Relaxed structures: Fm-3m Pd(111) on Fm-3m K2PtCl6(110)

20 cells of Pd(111) on 2 of K2PtCl6(110), with [2-1-1] along [001]; the film is strained by +1.2% and −0.8% in the plane and +0.0% along its normal. The learned potential PET-MAD placed the film on the substrate, for up to three pairs of terminations. DFT then relaxed up to 6 Å on each side of the interface, with the rest of the substrate held and the rest of the film rigid, and the same atoms of each slab alone.

The interface (Cl72K24Pd120Pt12), relaxed in r2SCAN+rVV10:
228
Lattice="0 9.6618 0 -13.6638 0 0 0 0 48" pbc="T T F"
Cl -8.577 4.83 7.249
Cl -1.745 4.83 7.249
Cl -11.928 4.824 7.259
Cl -5.096 4.824 7.259
Cl -10.245 2.498 8.882
Cl -3.413 2.498 8.882
Pt -10.248 4.833 8.863
Pt -3.416 4.833 8.863
Cl -10.252 7.169 8.872
Cl -3.42 7.169 8.872
K -6.833 2.625 9.029
K -0.001 2.625 9.029
K -6.832 7.041 9.031
K 0 7.041 9.031
Cl -8.618 4.836 10.544
Cl -1.786 4.836 10.544
Cl -12.032 0.001 10.584
Cl -5.2 0.001 10.584
Cl -11.872 4.832 10.551
Cl -5.04 4.832 10.551
Cl -8.466 9.658 10.588
Cl -1.634 9.658 10.588
Pt -6.832 0.001 12.255
Pt 0 0.001 12.255
Cl -6.833 2.329 12.28
Cl -0.001 2.329 12.28
K -10.25 2.425 12.284
K -3.418 2.425 12.284
K -10.248 7.236 12.283
K -3.417 7.236 12.283
Cl -13.662 7.335 12.283
Cl -6.83 7.335 12.283
Cl -12.018 0 13.908
Cl -8.477 0 13.908
Cl -5.187 0 13.908
Cl -1.645 0 13.908
Cl -11.893 4.831 14.034
Cl -8.602 4.831 14.034
Cl -5.061 4.831 14.034
Cl -1.771 4.831 14.034
K -6.832 2.415 15.679
K 0 2.415 15.679
Cl -10.248 2.504 15.679
Cl -3.416 2.504 15.679
Pt -10.248 4.831 15.679
Pt -3.416 4.831 15.679
Cl -10.248 7.158 15.679
K -6.832 7.246 15.679
Cl -3.416 7.158 15.679
K 0 7.246 15.679
Cl -11.893 4.831 17.324
Cl -8.602 4.831 17.324
Cl -5.061 4.831 17.324
Cl -1.771 4.831 17.324
Cl -12.018 0 17.45
Cl -8.477 0 17.45
Cl -5.187 0 17.45
Cl -1.645 0 17.45
Pt -6.832 0 19.095
Pt 0 0 19.095
Cl -6.832 2.327 19.095
Cl 0 2.327 19.095
K -10.248 2.415 19.095
K -3.416 2.415 19.095
K -10.248 7.246 19.095
K -3.416 7.246 19.095
Cl -6.832 7.335 19.095
Cl 0 7.335 19.095
Cl -12.018 0 20.74
Cl -8.477 0 20.74
Cl -5.187 0 20.74
Cl -1.645 0 20.74
Cl -11.893 4.831 20.866
Cl -8.602 4.831 20.866
Cl -5.061 4.831 20.866
Cl -1.771 4.831 20.866
K -6.821 7.23 22.316
K -0.01 7.231 22.311
K -6.814 2.428 22.434
K -0.024 2.431 22.427
Cl -10.245 2.483 22.412
Cl -3.415 2.502 22.488
Pt -10.248 4.791 22.522
Pt -3.416 4.821 22.519
Cl -10.249 7.142 22.521
Cl -3.417 7.17 22.46
Cl -11.892 4.726 24.193
Cl -8.607 4.73 24.196
Cl -5.065 4.798 24.191
Cl -1.766 4.799 24.19
Cl -5.127 0.344 24.432
Cl -1.704 0.33 24.446
Cl -12.016 0.664 24.534
Cl -8.482 0.665 24.566
Cl -13.427 7.401 25.395
Cl -7.047 7.407 25.408
K -3.415 7.336 25.47
K -10.234 7.457 25.547
K -3.414 2.528 25.929
Pt -13.66 9.639 26.074
Pt -6.817 9.647 26.085
K -10.269 2.686 26.168
Cl -6.559 2.235 26.988
Cl -0.254 2.228 26.975
Cl -5.161 8.838 27.593
Cl -1.633 8.813 27.6
Cl -11.889 9.243 27.662
Cl -8.579 9.243 27.694
Pd -6.097 2.785 29.404
Pd -0.631 2.784 29.402
Pd -3.363 2.809 29.535
Pd -12.929 5.144 29.538
Pd -10.197 5.135 29.533
Pd -7.462 5.142 29.538
Pd -4.721 5.158 29.532
Pd -2.006 5.158 29.534
Pd -10.199 0.391 29.62
Pd -4.706 0.399 29.624
Pd -2.021 0.397 29.628
Pd -11.556 2.792 29.592
Pd -8.839 2.791 29.592
Pd -11.573 7.515 29.565
Pd -8.82 7.508 29.567
Pd -6.079 7.519 29.591
Pd -3.363 7.548 29.612
Pd -0.648 7.52 29.595
Pd -12.95 0.391 29.703
Pd -7.442 0.393 29.707
Pd -6.115 1.202 31.828
Pd -3.365 1.189 31.811
Pd -0.613 1.202 31.826
Pd -12.948 3.597 31.795
Pd -10.197 3.612 31.837
Pd -7.445 3.597 31.797
Pd -4.743 3.584 31.762
Pd -1.986 3.583 31.764
Pd -11.565 6.007 31.795
Pd -8.827 6.006 31.794
Pd -6.095 6.017 31.804
Pd -3.365 5.993 31.825
Pd -0.634 6.016 31.807
Pd -10.195 8.422 31.831
Pd -11.54 1.197 31.876
Pd -8.852 1.198 31.88
Pd -12.918 8.418 31.856
Pd -7.474 8.418 31.856
Pd -4.737 8.439 31.855
Pd -1.992 8.438 31.857
Pd -4.73 2.02 34.027
Pd -1.998 2.019 34.027
Pd -11.572 4.441 34.041
Pd -8.821 4.442 34.041
Pd -6.085 4.435 34.022
Pd -3.364 4.42 34.03
Pd -0.644 4.434 34.023
Pd -12.931 6.843 34.049
Pd -10.196 6.838 34.039
Pd -7.461 6.842 34.048
Pd -12.934 2.033 34.057
Pd -10.197 2.039 34.08
Pd -7.459 2.034 34.059
Pd -4.729 6.845 34.051
Pd -2 6.845 34.052
Pd -11.558 9.265 34.069
Pd -8.834 9.265 34.069
Pd -6.103 9.271 34.067
Pd -3.365 9.272 34.064
Pd -0.626 9.27 34.067
Pd -12.929 0.439 36.276
Pd -10.196 0.439 36.276
Pd -7.463 0.439 36.276
Pd -4.731 0.439 36.276
Pd -1.998 0.439 36.276
Pd -11.562 2.854 36.276
Pd -8.83 2.854 36.276
Pd -6.097 2.854 36.276
Pd -3.364 2.854 36.276
Pd -0.631 2.854 36.276
Pd -12.929 5.27 36.276
Pd -10.196 5.27 36.276
Pd -7.463 5.27 36.276
Pd -4.731 5.27 36.276
Pd -1.998 5.27 36.276
Pd -11.562 7.685 36.276
Pd -8.83 7.685 36.276
Pd -6.097 7.685 36.276
Pd -3.364 7.685 36.276
Pd -0.631 7.685 36.276
Pd -11.561 1.25 38.5
Pd -8.829 1.25 38.5
Pd -6.096 1.25 38.5
Pd -3.363 1.25 38.5
Pd -0.63 1.25 38.5
Pd -12.928 3.666 38.5
Pd -10.195 3.666 38.5
Pd -7.462 3.666 38.5
Pd -4.729 3.666 38.5
Pd -1.997 3.666 38.5
Pd -11.561 6.081 38.5
Pd -8.829 6.081 38.5
Pd -6.096 6.081 38.5
Pd -3.363 6.081 38.5
Pd -0.63 6.081 38.5
Pd -12.928 8.497 38.5
Pd -10.195 8.497 38.5
Pd -7.462 8.497 38.5
Pd -4.729 8.497 38.5
Pd -1.997 8.497 38.5
Pd -12.926 2.066 40.752
Pd -10.194 2.066 40.752
Pd -7.461 2.066 40.752
Pd -4.728 2.066 40.752
Pd -1.995 2.066 40.752
Pd -11.56 4.481 40.752
Pd -8.827 4.481 40.752
Pd -6.094 4.481 40.752
Pd -3.362 4.481 40.752
Pd -0.629 4.481 40.752
Pd -12.926 6.896 40.752
Pd -10.194 6.896 40.752
Pd -7.461 6.896 40.752
Pd -4.728 6.896 40.752
Pd -1.995 6.896 40.752
Pd -11.56 9.312 40.752
Pd -8.827 9.312 40.752
Pd -6.094 9.312 40.752
Pd -3.362 9.312 40.752
Pd -0.629 9.312 40.752

The strained slab of Fm-3m Pd(111) alone (Pd120), relaxed in r2SCAN+rVV10:
120
Lattice="0 9.6618 0 -13.6638 0 0 0 0 25.6" pbc="T T F"
Pd -12.92 0.333 7.215
Pd -10.188 0.334 7.216
Pd -7.455 0.333 7.216
Pd -4.722 0.333 7.216
Pd -1.989 0.332 7.216
Pd -11.554 2.75 7.215
Pd -8.821 2.748 7.216
Pd -6.088 2.748 7.217
Pd -3.355 2.748 7.216
Pd -0.623 2.747 7.216
Pd -12.919 5.161 7.216
Pd -10.187 5.164 7.216
Pd -7.454 5.163 7.216
Pd -4.721 5.164 7.216
Pd -1.988 5.163 7.215
Pd -11.553 7.579 7.215
Pd -8.821 7.579 7.215
Pd -6.088 7.578 7.216
Pd -3.355 7.579 7.216
Pd -0.622 7.578 7.217
Pd -11.56 1.171 9.467
Pd -8.828 1.17 9.468
Pd -6.095 1.169 9.468
Pd -3.363 1.17 9.467
Pd -0.63 1.169 9.467
Pd -12.927 3.585 9.468
Pd -10.194 3.586 9.467
Pd -7.461 3.585 9.468
Pd -4.728 3.585 9.468
Pd -1.996 3.584 9.467
Pd -11.56 6.001 9.467
Pd -8.827 6.001 9.466
Pd -6.095 6 9.468
Pd -3.362 6 9.467
Pd -0.629 5.999 9.467
Pd -12.925 8.417 9.466
Pd -10.193 8.417 9.467
Pd -7.461 8.416 9.467
Pd -4.729 8.415 9.467
Pd -1.996 8.416 9.468
Pd -12.93 2.007 11.688
Pd -10.197 2.007 11.688
Pd -7.464 2.007 11.688
Pd -4.731 2.007 11.688
Pd -1.999 2.006 11.688
Pd -11.563 4.423 11.688
Pd -8.831 4.423 11.687
Pd -6.098 4.422 11.688
Pd -3.365 4.422 11.688
Pd -0.633 4.422 11.688
Pd -12.93 6.838 11.687
Pd -10.197 6.838 11.688
Pd -7.464 6.838 11.688
Pd -4.732 6.837 11.688
Pd -1.999 6.837 11.688
Pd -11.563 9.254 11.687
Pd -8.831 9.253 11.688
Pd -6.098 9.253 11.688
Pd -3.365 9.253 11.688
Pd -0.632 9.253 11.688
Pd -12.929 0.423 13.91
Pd -10.196 0.423 13.91
Pd -7.463 0.423 13.91
Pd -4.73 0.423 13.91
Pd -1.998 0.423 13.91
Pd -11.562 2.838 13.91
Pd -8.829 2.838 13.91
Pd -6.097 2.838 13.91
Pd -3.364 2.838 13.91
Pd -0.631 2.838 13.91
Pd -12.929 5.254 13.91
Pd -10.196 5.254 13.91
Pd -7.463 5.254 13.91
Pd -4.73 5.254 13.91
Pd -1.998 5.254 13.91
Pd -11.562 7.669 13.91
Pd -8.829 7.669 13.91
Pd -6.097 7.669 13.91
Pd -3.364 7.669 13.91
Pd -0.631 7.669 13.91
Pd -11.561 1.235 16.134
Pd -8.828 1.235 16.134
Pd -6.096 1.235 16.134
Pd -3.363 1.235 16.134
Pd -0.63 1.235 16.134
Pd -12.928 3.65 16.134
Pd -10.195 3.65 16.134
Pd -7.462 3.65 16.134
Pd -4.729 3.65 16.134
Pd -1.997 3.65 16.134
Pd -11.561 6.066 16.134
Pd -8.828 6.066 16.134
Pd -6.096 6.066 16.134
Pd -3.363 6.066 16.134
Pd -0.63 6.066 16.134
Pd -12.928 8.481 16.134
Pd -10.195 8.481 16.134
Pd -7.462 8.481 16.134
Pd -4.729 8.481 16.134
Pd -1.997 8.481 16.134
Pd -12.926 2.05 18.385
Pd -10.193 2.05 18.385
Pd -7.461 2.05 18.385
Pd -4.728 2.05 18.385
Pd -1.995 2.05 18.385
Pd -11.56 4.465 18.385
Pd -8.827 4.465 18.385
Pd -6.094 4.465 18.385
Pd -3.361 4.465 18.385
Pd -0.629 4.465 18.385
Pd -12.926 6.881 18.385
Pd -10.193 6.881 18.385
Pd -7.461 6.881 18.385
Pd -4.728 6.881 18.385
Pd -1.995 6.881 18.385
Pd -11.56 9.296 18.385
Pd -8.827 9.296 18.385
Pd -6.094 9.296 18.385
Pd -3.361 9.296 18.385
Pd -0.629 9.296 18.385
